Relaxed structures from a DFT study of these cases:
- the reaction Al(CO)* + CO(g) → Al(CO)2* at a top Al atom (originally bonded to 3 F and 3 O) on fluorinated α-Al2O3(0001), with 10.2 F per nm²
- the reaction Al(CO)2* + 3 F* → Al vacancy + AlF3(CO)2(g) at a top Al atom (originally bonded to 3 F and 3 O) on fluorinated α-Al2O3(0001), with 10.2 F per nm²
- the reaction Al* + 3 F* → Al vacancy + AlF3(g) at a top Al atom (originally bonded to 3 F and 3 O) on fluorinated α-Al2O3(0001), with 10.2 F per nm²
- the reaction Al* + 3 F* + 2 CO(g) → Al vacancy + AlF3(CO)2(g) at a top Al atom (originally bonded to 3 F and 3 O) on fluorinated α-Al2O3(0001), with 10.2 F per nm²
- a top Al atom (originally bonded to 3 F and 3 O) carrying 1 CO on fluorinated α-Al2O3(0001), with 10.2 F per nm²
- a top Al atom (originally bonded to 3 F and 3 O) carrying 2 CO on fluorinated α-Al2O3(0001), with 10.2 F per nm²

They can include metastable forms and reference structures, such as a clean host or a free molecule. Learned potentials proposed many of the starting structures, and made any amorphous part.

A slab (Al56C2F28O72), relaxed in r2SCAN+rVV10 with the first 42 atoms held:
158
Lattice="12.5758 0 0 -6.2879 10.891 0 0 0 30" pbc="T T F"
F 8.126 1.446 6.001
F 3.639 3.002 6.001
F -0.848 4.56 6
F 7.23 6.113 6.001
F 2.74 7.672 6
F -1.755 9.225 6
F 6.331 10.783 6
Al 0.031 0.167 7.603
Al 8.114 1.724 7.604
Al 3.624 3.28 7.603
Al -0.867 4.836 7.604
Al 7.217 6.391 7.604
Al 2.726 7.947 7.604
Al -1.766 9.503 7.603
F 8.436 0.029 8.319
F 3.944 1.584 8.319
F -0.547 3.14 8.318
F 7.538 4.697 8.318
F 3.046 6.253 8.318
F -1.445 7.808 8.318
F 6.639 9.364 8.318
O 11.106 0.622 8.385
O 1.325 1.072 8.357
O 6.614 2.178 8.385
O 9.409 2.628 8.357
O 2.123 3.734 8.385
O 4.918 4.184 8.357
O -2.368 5.29 8.385
O 0.427 5.74 8.357
O 5.716 6.846 8.385
O -4.065 7.295 8.357
O 1.225 8.402 8.385
O 4.02 8.852 8.357
O -3.267 9.957 8.384
O -0.472 10.407 8.357
Al 5.508 1.033 9.221
Al 1.017 2.589 9.221
Al 9.102 4.145 9.221
Al 4.61 5.701 9.221
Al 0.118 7.257 9.221
Al -4.372 8.813 9.221
Al 3.712 10.369 9.221
Al 2.664 0.47 9.543
Al 10.746 2.025 9.542
Al 6.254 3.58 9.544
Al 1.766 5.137 9.542
Al -2.727 6.694 9.542
Al 5.357 8.249 9.542
Al 0.866 9.806 9.543
O 4.288 0.111 10.466
O 6.814 0.526 10.486
O 9.61 0.9 10.467
O -0.203 1.666 10.468
O 2.32 2.083 10.488
O 5.118 2.456 10.467
O 7.882 3.223 10.467
O 10.406 3.637 10.486
O 0.628 4.012 10.466
O 3.391 4.778 10.47
O 5.915 5.194 10.489
O 8.711 5.568 10.468
O -1.101 6.333 10.466
O 1.425 6.748 10.488
O 4.221 7.123 10.468
O 6.983 7.889 10.469
O -3.068 8.305 10.487
O -0.27 8.678 10.465
O 2.494 9.444 10.468
O 5.017 9.86 10.488
O -4.763 10.235 10.466
Al 0.015 0.011 11.293
Al 8.097 1.566 11.296
Al 3.608 3.121 11.302
Al -0.884 4.677 11.289
Al 7.2 6.233 11.295
Al 2.709 7.789 11.296
Al -1.781 9.346 11.295
Al 5.376 1.03 11.829
Al 0.89 2.587 11.82
Al 8.961 4.143 11.821
Al 4.479 5.696 11.82
Al -0.013 7.256 11.819
Al -4.504 8.811 11.818
Al 3.576 10.365 11.82
O 11.152 0.514 12.626
O 3.862 1.701 12.644
O 6.665 2.076 12.623
O 9.185 2.488 12.65
O -0.625 3.252 12.648
O 2.173 3.623 12.637
O -2.325 5.183 12.625
O 0.205 5.597 12.646
O 5.761 6.74 12.633
O 8.286 7.153 12.649
O -1.526 7.919 12.644
O 1.276 8.294 12.625
O -3.221 9.849 12.625
O -0.694 10.26 12.641
O 8.356 0.138 12.651
O 1.103 0.93 12.653
O 4.695 4.046 12.652
O 7.452 4.802 12.662
O 2.971 6.363 12.655
O 3.8 8.708 12.654
O 6.56 9.475 12.653
Al 2.744 0.574 13.578
Al 10.806 2.127 13.568
Al 6.303 3.666 13.605
Al 1.836 5.233 13.575
Al -2.659 6.8 13.571
Al 5.425 8.352 13.578
Al 0.925 9.908 13.585
Al 12.46 0.008 13.885
Al 7.948 1.558 13.888
Al 3.501 3.105 13.907
Al -1.013 4.683 13.877
Al 7.067 6.228 13.886
Al 2.574 7.784 13.889
Al -1.911 9.35 13.891
O 6.849 0.424 14.724
O 2.359 1.978 14.741
O 10.465 3.538 14.73
O 5.966 5.093 14.745
O 1.469 6.64 14.729
O -3.022 8.203 14.73
O 5.063 9.758 14.738
O -2.217 10.873 14.74
F 9.53 1.019 14.797
O -0.437 1.521 14.758
F 5.051 2.582 14.804
O 7.673 3.079 14.772
F 0.545 4.132 14.804
O 3.166 4.628 14.767
F 8.637 5.689 14.808
O -1.325 6.192 14.755
F 4.137 7.23 14.832
O 6.763 7.745 14.765
F -0.339 8.771 14.78
O 2.273 9.297 14.763
F -4.846 10.351 14.809
Al 0.848 2.444 15.486
Al 8.969 4.006 15.489
Al 4.458 5.537 15.509
Al -0.031 7.097 15.516
Al -4.519 8.66 15.506
Al 3.557 10.219 15.503
Al 5.39 0.671 15.736
F -0.726 10.42 16.964
F 0.858 2.69 17.101
F 8.919 4.237 17.105
F 4.468 5.688 17.135
F -0.025 7.254 17.135
F -4.535 8.959 17.111
F 3.511 10.529 17.106
C 3.82 1.352 17.203
C 6.63 1.845 17.175
O 7.276 2.119 18.046
O 3.124 1.334 18.079

A slab (Al56C2F28O72), relaxed in r2SCAN+rVV10 with the first 42 atoms held:
158
Lattice="12.5758 0 0 -6.2879 10.891 0 0 0 30" pbc="T T F"
F 8.126 1.446 6.001
F 3.639 3.002 6.001
F -0.848 4.56 6
F 7.23 6.113 6.001
F 2.74 7.672 6
F -1.755 9.225 6
F 6.331 10.783 6
Al 0.031 0.167 7.603
Al 8.114 1.724 7.604
Al 3.624 3.28 7.603
Al -0.867 4.836 7.604
Al 7.217 6.391 7.604
Al 2.726 7.947 7.604
Al -1.766 9.503 7.603
F 8.436 0.029 8.319
F 3.944 1.584 8.319
F -0.547 3.14 8.318
F 7.538 4.697 8.318
F 3.046 6.253 8.318
F -1.445 7.808 8.318
F 6.639 9.364 8.318
O 11.106 0.622 8.385
O 1.325 1.072 8.357
O 6.614 2.178 8.385
O 9.409 2.628 8.357
O 2.123 3.734 8.385
O 4.918 4.184 8.357
O -2.368 5.29 8.385
O 0.427 5.74 8.357
O 5.716 6.846 8.385
O -4.065 7.295 8.357
O 1.225 8.402 8.385
O 4.02 8.852 8.357
O -3.267 9.957 8.384
O -0.472 10.407 8.357
Al 5.508 1.033 9.221
Al 1.017 2.589 9.221
Al 9.102 4.145 9.221
Al 4.61 5.701 9.221
Al 0.118 7.257 9.221
Al -4.372 8.813 9.221
Al 3.712 10.369 9.221
Al 2.672 0.476 9.541
Al 10.749 2.03 9.537
Al 6.251 3.583 9.548
Al 1.766 5.133 9.548
Al -2.729 6.694 9.537
Al 5.358 8.246 9.539
Al 0.867 9.806 9.539
O 4.301 0.106 10.469
O 6.819 0.52 10.497
O 9.617 0.906 10.477
O -0.203 1.669 10.468
O 2.325 2.082 10.492
O 5.129 2.452 10.478
O 7.88 3.225 10.463
O 10.411 3.64 10.486
O 0.623 4.009 10.48
O 3.386 4.776 10.465
O 5.915 5.199 10.473
O 8.712 5.572 10.47
O -1.109 6.337 10.464
O 1.42 6.747 10.478
O 4.219 7.124 10.463
O 6.985 7.895 10.46
O -3.064 8.306 10.481
O -0.271 8.684 10.468
O 2.497 9.445 10.463
O 5.02 9.867 10.489
O -4.751 10.242 10.469
Al 0.031 0.018 11.284
Al 8.086 1.574 11.305
Al 3.613 3.123 11.328
Al -0.894 4.686 11.3
Al 7.184 6.233 11.297
Al 2.708 7.775 11.286
Al -1.781 9.346 11.283
Al 0.902 2.606 11.836
Al 8.938 4.184 11.815
Al 4.468 5.689 11.827
Al -0.014 7.237 11.813
Al -4.493 8.801 11.811
Al 3.595 10.35 11.797
Al 5.396 1.048 11.85
O 11.191 0.511 12.629
O 3.878 1.672 12.645
O 9.176 2.532 12.621
O 4.702 4.055 12.626
O 7.43 4.806 12.644
O 0.198 5.591 12.624
O 5.764 6.744 12.615
O 8.299 7.158 12.626
O 1.276 8.287 12.595
O 3.803 8.704 12.636
O 6.574 9.479 12.633
O -3.192 9.847 12.61
O 8.404 0.152 12.655
O 1.079 0.962 12.668
O 6.709 2.041 12.673
O -0.634 3.212 12.69
O 2.192 3.6 12.659
O -2.308 5.143 12.657
O 2.954 6.349 12.655
O -1.516 7.911 12.655
O -0.671 10.278 12.699
Al 10.722 2.091 13.404
Al 2.712 0.551 13.523
Al 0.968 9.889 13.502
Al -2.674 6.778 13.608
Al 5.436 8.334 13.562
Al 6.292 3.666 13.659
Al 1.813 5.186 13.652
Al 8.068 1.614 13.946
Al 3.551 3.11 13.947
Al -0.949 4.675 13.908
Al 7.092 6.245 13.881
Al 2.586 7.755 13.865
Al -1.878 9.31 13.875
Al 6.208 10.85 13.894
F 7.023 0.39 14.713
F 5.11 2.734 14.723
F 8.685 5.69 14.675
O 1.472 6.674 14.733
O 6.789 7.781 14.728
O -3.018 8.234 14.733
O 2.237 9.285 14.707
O 5.058 9.736 14.705
F -2.238 10.797 14.713
O 9.715 1.12 14.821
O 2.52 1.921 14.766
O 7.705 3.126 14.795
F 0.571 4.263 14.755
O 3.196 4.652 14.776
O 5.999 5.148 14.76
O -1.32 6.196 14.769
F 4.15 7.249 14.802
F -0.347 8.824 14.831
O 10.518 3.509 14.867
O -4.826 10.521 14.884
O -0.352 1.451 15.074
Al 3.52 10.253 15.337
Al 4.484 5.553 15.52
Al -0.026 7.118 15.498
Al -4.537 8.779 15.465
Al 8.88 4.038 15.712
Al 1.323 1.241 15.758
Al 10.84 2.104 16.058
F 9.407 2.666 16.898
F 8.813 5.058 17.012
F 3.491 10.378 17
F 4.432 5.815 17.133
F -0.03 7.281 17.126
F -4.581 8.986 17.099
C -0.547 3.607 17.262
F 1.19 1.525 17.379
C 11.24 0.983 17.866
O -0.041 4.391 17.876
O 11.425 0.575 18.891

A slab (Al56C2F28O72), relaxed in r2SCAN+rVV10 with the first 42 atoms held:
158
Lattice="12.5758 0 0 -6.2879 10.891 0 0 0 30" pbc="T T F"
F 8.126 1.446 6.001
F 3.639 3.002 6.001
F -0.848 4.56 6
F 7.23 6.113 6.001
F 2.74 7.672 6
F -1.755 9.225 6
F 6.331 10.783 6
Al 0.031 0.167 7.603
Al 8.114 1.724 7.604
Al 3.624 3.28 7.603
Al -0.867 4.836 7.604
Al 7.217 6.391 7.604
Al 2.726 7.947 7.604
Al -1.766 9.503 7.603
F 8.436 0.029 8.319
F 3.944 1.584 8.319
F -0.547 3.14 8.318
F 7.538 4.697 8.318
F 3.046 6.253 8.318
F -1.445 7.808 8.318
F 6.639 9.364 8.318
O 11.106 0.622 8.385
O 1.325 1.072 8.357
O 6.614 2.178 8.385
O 9.409 2.628 8.357
O 2.123 3.734 8.385
O 4.918 4.184 8.357
O -2.368 5.29 8.385
O 0.427 5.74 8.357
O 5.716 6.846 8.385
O -4.065 7.295 8.357
O 1.225 8.402 8.385
O 4.02 8.852 8.357
O -3.267 9.957 8.384
O -0.472 10.407 8.357
Al 5.508 1.033 9.221
Al 1.017 2.589 9.221
Al 9.102 4.145 9.221
Al 4.61 5.701 9.221
Al 0.118 7.257 9.221
Al -4.372 8.813 9.221
Al 3.712 10.369 9.221
Al 2.672 0.476 9.541
Al 10.749 2.03 9.537
Al 6.251 3.583 9.548
Al 1.766 5.133 9.548
Al -2.729 6.694 9.537
Al 5.358 8.246 9.539
Al 0.867 9.806 9.539
O 4.301 0.106 10.469
O 6.819 0.52 10.497
O 9.617 0.906 10.477
O -0.203 1.669 10.468
O 2.325 2.082 10.492
O 5.13 2.452 10.478
O 7.88 3.225 10.463
O 10.411 3.64 10.486
O 0.623 4.009 10.48
O 3.386 4.776 10.465
O 5.915 5.199 10.473
O 8.712 5.572 10.47
O -1.109 6.337 10.464
O 1.42 6.747 10.478
O 4.219 7.124 10.463
O 6.985 7.895 10.46
O -3.064 8.306 10.481
O -0.271 8.684 10.468
O 2.497 9.445 10.463
O 5.02 9.867 10.489
O -4.751 10.242 10.469
Al 0.031 0.018 11.284
Al 8.086 1.574 11.305
Al 3.613 3.123 11.328
Al -0.894 4.686 11.3
Al 7.184 6.233 11.297
Al 2.708 7.775 11.286
Al -1.781 9.346 11.283
Al 0.902 2.606 11.836
Al 8.938 4.184 11.815
Al 4.468 5.689 11.827
Al -0.014 7.237 11.813
Al -4.493 8.801 11.811
Al 3.595 10.35 11.797
Al 5.396 1.048 11.85
O 11.191 0.511 12.628
O 3.878 1.672 12.645
O 9.176 2.532 12.62
O 4.702 4.055 12.626
O 7.43 4.806 12.644
O 0.198 5.591 12.624
O 5.764 6.744 12.615
O 8.299 7.158 12.626
O 1.276 8.287 12.595
O 3.803 8.704 12.636
O 6.574 9.479 12.633
O -3.192 9.847 12.61
O 8.404 0.152 12.655
O 1.079 0.962 12.668
O 6.709 2.042 12.673
O -0.634 3.212 12.69
O 2.192 3.6 12.659
O -2.308 5.143 12.656
O 2.954 6.349 12.655
O -1.516 7.911 12.655
O -0.671 10.278 12.699
Al 10.722 2.091 13.404
Al 2.712 0.551 13.523
Al 0.968 9.89 13.502
Al -2.674 6.778 13.608
Al 5.436 8.334 13.562
Al 6.292 3.666 13.659
Al 1.813 5.186 13.652
Al 8.068 1.614 13.946
Al 3.551 3.11 13.947
Al -0.949 4.675 13.908
Al 7.092 6.245 13.881
Al 2.586 7.755 13.865
Al -1.878 9.31 13.875
Al 6.208 10.85 13.894
F 7.023 0.39 14.713
F 5.11 2.734 14.723
F 8.685 5.69 14.675
O 1.472 6.674 14.733
O 6.789 7.781 14.729
O -3.018 8.234 14.733
O 2.237 9.285 14.707
O 5.058 9.736 14.705
F -2.238 10.797 14.713
O 9.715 1.12 14.821
O 2.52 1.921 14.766
O 7.705 3.126 14.795
F 0.571 4.263 14.755
O 3.196 4.652 14.776
O 5.999 5.148 14.76
O -1.32 6.196 14.769
F 4.15 7.249 14.802
F -0.347 8.825 14.83
O 10.518 3.509 14.867
O -4.826 10.521 14.884
O -0.352 1.451 15.075
Al 3.519 10.253 15.336
Al 4.484 5.553 15.52
Al -0.027 7.118 15.498
Al -4.537 8.779 15.465
Al 8.88 4.038 15.712
Al 1.323 1.242 15.758
Al 10.84 2.104 16.058
F 9.407 2.666 16.898
F 8.814 5.058 17.012
F 3.491 10.378 16.999
F 4.432 5.815 17.133
F -0.031 7.282 17.126
F -4.579 8.986 17.099
C -0.548 3.608 17.262
F 1.19 1.525 17.379
C 11.241 0.983 17.865
O -0.042 4.392 17.876
O 11.424 0.575 18.891
